Relaxed structures from a DFT study of a free-standing (111) film of 6 cation layers cut from monoclinic (P21/c) Hf0.5Zr0.5O2; Hf and Zr in alternate planes, bare

They can include metastable forms, forms that only their symmetry keeps from distorting, and reference structures, such as a clean host or a free molecule. Many lattices were held, and may come from another functional. Learned potentials proposed many of the starting structures, and made any amorphous part.

A film (12 Hf, 48 O and 12 Zr atoms), relaxed in r2SCAN+rVV10:
72
Lattice="7.2949 0 0 -3.1298 6.7151 0 0 0 30.3" pbc="T T F"
O -1.119 6.095 6.978
O -0.326 1.218 7.304
O 1.758 5.391 7.263
O 3.464 2.094 7.512
Zr 1.643 1.064 7.921
Zr 5.216 0.663 7.984
Hf -0.124 4.861 8.205
Hf 3.18 4.109 8.272
O 1.262 3.241 8.604
O 5.244 4.128 8.623
O 0.146 6.644 9.122
O 3.105 5.949 9.266
O 5.514 1.637 9.768
O 1.106 0.967 9.988
O 3.268 3.393 10.191
O -0.158 4.42 10.389
Zr 5.277 3.418 10.716
Zr 1.353 2.942 10.831
Hf 6.532 0.241 11
Hf -0.484 6.497 11.114
O -2.38 5.521 11.442
O 1.506 6.548 11.621
O -0.467 2.216 11.85
O 2.384 1.521 12.108
O 1.851 3.97 12.548
O 4.677 3.253 12.8
O -0.412 5.609 13.046
O 3.467 6.695 13.226
Zr 1.568 5.708 13.593
Zr -2.323 5.221 13.666
Hf 2.817 2.549 13.824
Hf 6.223 2.06 13.9
O 4.32 1.103 14.266
O 0.909 2.16 14.435
O 3.106 4.5 14.685
O -1.344 3.785 14.946
O -1.843 6.27 15.379
O 0.957 5.552 15.656
O 6.291 1.173 15.851
O 2.868 2.267 16.049
Zr 0.969 1.286 16.422
Zr 4.38 0.801 16.501
Hf 2.498 4.355 16.724
Hf -0.903 4.846 16.656
O 0.592 3.391 17.086
O 4.485 4.441 17.241
O 2.517 0.082 17.543
O 2.255 6.08 17.778
O 4.851 1.812 18.223
O 0.362 1.116 18.493
O 2.566 3.501 18.662
O -0.858 4.561 18.875
Zr 4.544 3.566 19.207
Zr 0.668 3.108 19.316
Hf 5.843 0.396 19.494
Hf -1.213 6.634 19.607
O 4.213 5.663 19.937
O 0.807 6.65 20.109
O 6.091 2.362 20.351
O 1.733 1.705 20.537
O 0.989 4.096 21.059
O 3.92 3.404 21.217
O 5.914 0.13 21.729
O -1.165 5.948 21.656
Zr 0.884 5.949 22.069
Zr 4.211 5.193 22.16
Hf 1.996 2.674 22.305
Hf 5.57 2.257 22.368
O 3.722 1.297 22.813
O 0.232 2.109 22.974
O 2.317 4.634 23.073
O 5.255 3.968 23.322
